Relaxed structures from a DFT study of Cu substituting for Al at the (101)[010] symmetric tilt grain boundary in θ-CuAl2

They can include metastable forms and reference structures, such as a clean host or a free molecule. Learned potentials proposed many of the starting structures, and made any amorphous part.

A slab (Al111Cu57), relaxed in r2SCAN with the first 28 atoms held:
168
Lattice="9.0021 -3.8423 0 6.0014 7.6847 0 0 0 38.04" pbc="T T F"
Cu 5.957 0.001 16.125
Cu 11.958 0.001 16.125
Cu 8.958 3.843 16.125
Cu 14.96 3.843 16.125
Al 8.061 -1.443 16.526
Al 5.061 2.399 16.526
Al 11.062 2.399 16.526
Al 8.061 6.241 16.526
Cu 6.03 -1.553 18.077
Al 4.078 0.04 18.078
Al 10.079 0.041 18.078
Al 1.004 0.894 18.084
Al 7.005 0.895 18.084
Cu 3.03 2.289 18.077
Cu 9.031 2.29 18.077
Al 7.079 3.883 18.078
Al 13.08 3.883 18.078
Al 4.005 4.737 18.084
Al 10.006 4.737 18.084
Cu 6.03 6.132 18.077
Al 8.042 -1.456 19.645
Al 5.041 2.386 19.645
Al 11.043 2.386 19.645
Al 8.042 6.228 19.645
Cu 5.951 -0.002 20.035
Cu 11.953 -0.001 20.035
Cu 8.952 3.841 20.035
Cu 14.954 3.84 20.035
Al 7.477 -1.989 6.505
Al 4.322 1.726 6.515
Al 10.315 1.777 6.491
Al 7.321 5.585 6.504
Cu 14.921 3.762 6.743
Cu 11.921 -0.061 6.784
Cu 5.993 -0.024 6.776
Cu 8.979 3.834 6.771
Al 12.973 2.232 7.149
Al 7.003 2.291 7.133
Al 3.992 -1.549 7.156
Cu 9.8 -1.654 7.618
Al 1.981 -0.029 8.267
Al 8.018 -0.037 8.316
Al 5.016 3.751 8.31
Al 11.023 3.772 8.291
Cu 6.007 -1.623 8.646
Cu 3.034 2.213 8.648
Cu 8.993 2.249 8.67
Cu 5.989 6.047 8.653
Al 8.034 -3.155 8.989
Al 5.039 0.693 9.025
Al 10.962 0.655 8.962
Al 8.013 4.552 9.016
Al 3.96 -1.642 10.175
Al 9.985 -1.649 10.213
Al 6.962 2.203 10.187
Al 12.94 2.169 10.166
Cu 2.991 0.686 10.526
Cu 8.986 0.7 10.541
Cu 5.981 4.532 10.54
Cu 11.997 4.528 10.513
Al 6.964 6.872 10.837
Al 6.943 -0.799 10.857
Al 3.952 3.032 10.851
Al 9.954 3.048 10.855
Al 8.041 -3.16 12.029
Al 11.034 0.682 12.039
Al 5.029 0.686 12.053
Al 8.028 4.532 12.051
Cu 2.988 -0.811 12.398
Cu 8.987 -0.814 12.397
Cu 5.985 3.031 12.404
Cu 11.993 3.03 12.389
Al 2.038 1.537 12.73
Al 8.027 1.538 12.725
Al 5.03 5.382 12.723
Al 11.03 5.375 12.709
Al 6.942 -0.814 13.908
Al 3.942 3.033 13.913
Al 9.945 3.032 13.905
Al 6.945 6.87 13.911
Cu 8.985 -2.313 14.266
Cu 5.986 1.534 14.275
Cu 11.984 1.535 14.267
Cu 8.988 5.376 14.272
Al 3.95 0.02 14.595
Al 9.952 0.019 14.59
Al 6.95 3.865 14.596
Al 12.953 3.864 14.585
Al 2.084 1.532 15.72
Al 8.088 1.53 15.721
Al 5.083 5.377 15.719
Al 11.088 5.373 15.72
Al 2.079 1.534 20.451
Al 8.079 1.534 20.451
Al 5.079 5.376 20.451
Al 11.08 5.376 20.451
Al 3.946 0.028 21.577
Al 9.947 0.03 21.576
Al 6.946 3.871 21.577
Al 12.948 3.871 21.577
Cu 8.982 -2.308 21.893
Cu 5.98 1.534 21.894
Cu 11.982 1.534 21.894
Cu 8.981 5.377 21.894
Al 6.942 -0.811 22.249
Al 3.942 3.031 22.249
Al 9.943 3.032 22.249
Al 6.942 6.874 22.249
Al 2.033 1.534 23.434
Al 8.035 1.534 23.434
Al 5.034 5.375 23.434
Al 11.035 5.376 23.434
Cu 2.986 -0.813 23.776
Cu 8.988 -0.813 23.775
Cu 5.987 3.029 23.776
Cu 11.989 3.03 23.776
Al 8.037 -3.156 24.122
Al 5.036 0.686 24.122
Al 11.037 0.686 24.122
Al 8.036 4.528 24.122
Al 6.951 -0.807 25.313
Al 3.95 3.036 25.313
Al 9.952 3.035 25.313
Al 6.951 6.878 25.313
Cu 2.989 0.692 25.639
Cu 8.991 0.692 25.64
Cu 5.99 4.534 25.64
Cu 11.992 4.534 25.64
Al 3.953 -1.652 25.988
Al 9.955 -1.652 25.987
Al 6.955 2.191 25.987
Al 12.956 2.191 25.988
Al 8.044 -3.145 27.168
Al 5.042 0.697 27.168
Al 11.044 0.697 27.168
Al 8.043 4.539 27.168
Cu 6.005 -1.654 27.509
Cu 3.004 2.188 27.509
Cu 9.005 2.188 27.509
Cu 6.005 6.031 27.509
Al 2.036 -0.154 27.851
Al 8.038 -0.154 27.85
Al 5.037 3.689 27.851
Al 11.038 3.688 27.851
Al 3.977 -1.653 29.035
Al 9.979 -1.653 29.035
Al 6.978 2.19 29.035
Al 12.979 2.19 29.035
Cu 5.993 -0.124 29.374
Cu 2.992 3.719 29.374
Cu 8.994 3.719 29.374
Cu 5.993 7.561 29.374
Al 6.977 -2.428 29.734
Al 3.975 1.414 29.734
Al 9.977 1.414 29.734
Al 6.976 5.256 29.734
Al 1.996 -0.079 30.888
Al 7.998 -0.079 30.888
Al 4.997 3.763 30.888
Al 10.999 3.764 30.888
Cu 9.021 -2.377 31.27
Cu 6.02 1.465 31.27
Cu 12.022 1.466 31.27
Cu 9.021 5.307 31.269
Al 4.676 -0.602 31.535
Al 10.677 -0.601 31.535
Al 7.677 3.24 31.535
Al 13.679 3.24 31.534
